Relaxed crystal structures

Li6TiSi2O9 (Cmc21), relaxed in r2SCAN:
{"group": "Cmc2_1", "cell": {"a": 9.447, "b": 16.408, "c": 4.711}, "sites": [["Li", "8b", 0.1777, 0.1184, 0.9923], ["Li", "8b", 0.1688, 0.4478, -0.01], ["Li", "8b", 0.177, 0.777, -0.0066], ["Ti", "4a", 0, 0.0609, 0.4964], ["Si", "4a", 0, 0.3911, 0.4835], ["Si", "4a", 0, 0.7223, 0.4829], ["O", "8b", 0.1582, 0.1107, 0.4026], ["O", "8b", 0.1436, 0.437, 0.4027], ["O", "8b", 0.1433, 0.7682, 0.4008], ["O", "4a", 0, 0.0504, 0.8942], ["O", "4a", 0, 0.3714, 0.8341], ["O", "4a", 0, 0.7024, 0.8338]]}

Li6TiSi2O9 (Cmc21), relaxed in r2SCAN:
{"group": "Cmc2_1", "cell": {"a": 9.473, "b": 16.593, "c": 4.663}, "sites": [["Li", "8b", 0.1756, 0.1185, 0.863], ["Li", "8b", 0.1678, 0.4483, 0.9541], ["Li", "8b", 0.1745, 0.7748, 0.9582], ["Ti", "4a", 0, 0.0608, 0.3439], ["Si", "4a", 0, 0.392, 0.4575], ["Si", "4a", 0, 0.7209, 0.457], ["O", "8b", 0.1576, 0.1114, 0.4266], ["O", "8b", 0.143, 0.4376, 0.3765], ["O", "8b", 0.143, 0.7666, 0.3787], ["O", "4a", 0, 0.0502, 0.9405], ["O", "4a", 0, 0.3721, 0.8107], ["O", "4a", 0, 0.701, 0.8111]]}

Na6TiSi2O9 (Cmc21), relaxed in r2SCAN:
{"group": "Cmc2_1", "cell": {"a": 10.616, "b": 18.59, "c": 4.812}, "sites": [["Na", "8b", 0.1723, 0.1191, 0.0024], ["Na", "8b", 0.1625, 0.4465, 0], ["Na", "8b", 0.1647, 0.7744, -0.0001], ["Ti", "4a", 0, 0.056, 0.546], ["Si", "4a", 0, 0.3875, 0.5375], ["Si", "4a", 0, 0.7164, 0.5371], ["O", "8b", 0.1405, 0.1042, 0.4818], ["O", "8b", 0.1285, 0.4304, 0.482], ["O", "8b", 0.1286, 0.7592, 0.4818], ["O", "4a", 0, 0.0415, 0.9323], ["O", "4a", 0, 0.3631, 0.8741], ["O", "4a", 0, 0.6921, 0.8744]]}

Li10Ti2Si3O15 (Cmc21), relaxed in r2SCAN:
{"group": "Cmc2_1", "cell": {"a": 47.473, "b": 5.479, "c": 4.732}, "sites": [["Li", "8b", 0.034, 0.3483, 0.0002], ["Li", "8b", 0.0636, 0.8485, 0], ["Li", "8b", 0.1309, 0.845, 0.9902], ["Li", "8b", 0.1619, 0.341, 0.8844], ["Li", "8b", 0.2349, 0.3367, 0.8791], ["Ti", "8b", 0.1985, 0.1818, 0.3773], ["Si", "4a", 0, 0.1694, 0.4902], ["Si", "8b", 0.0977, 0.6702, 0.4887], ["O", "8b", 0.0284, 0.3089, 0.4094], ["O", "8b", 0.0691, 0.8081, 0.4095], ["O", "8b", 0.1258, 0.8141, 0.4075], ["O", "8b", 0.1667, 0.3244, 0.4733], ["O", "8b", 0.2302, 0.3273, 0.4733], ["O", "4a", 0, 0.11, 0.8396], ["O", "8b", 0.0979, 0.609, 0.8376], ["O", "8b", 0.1984, 0.1505, 0.9812]]}
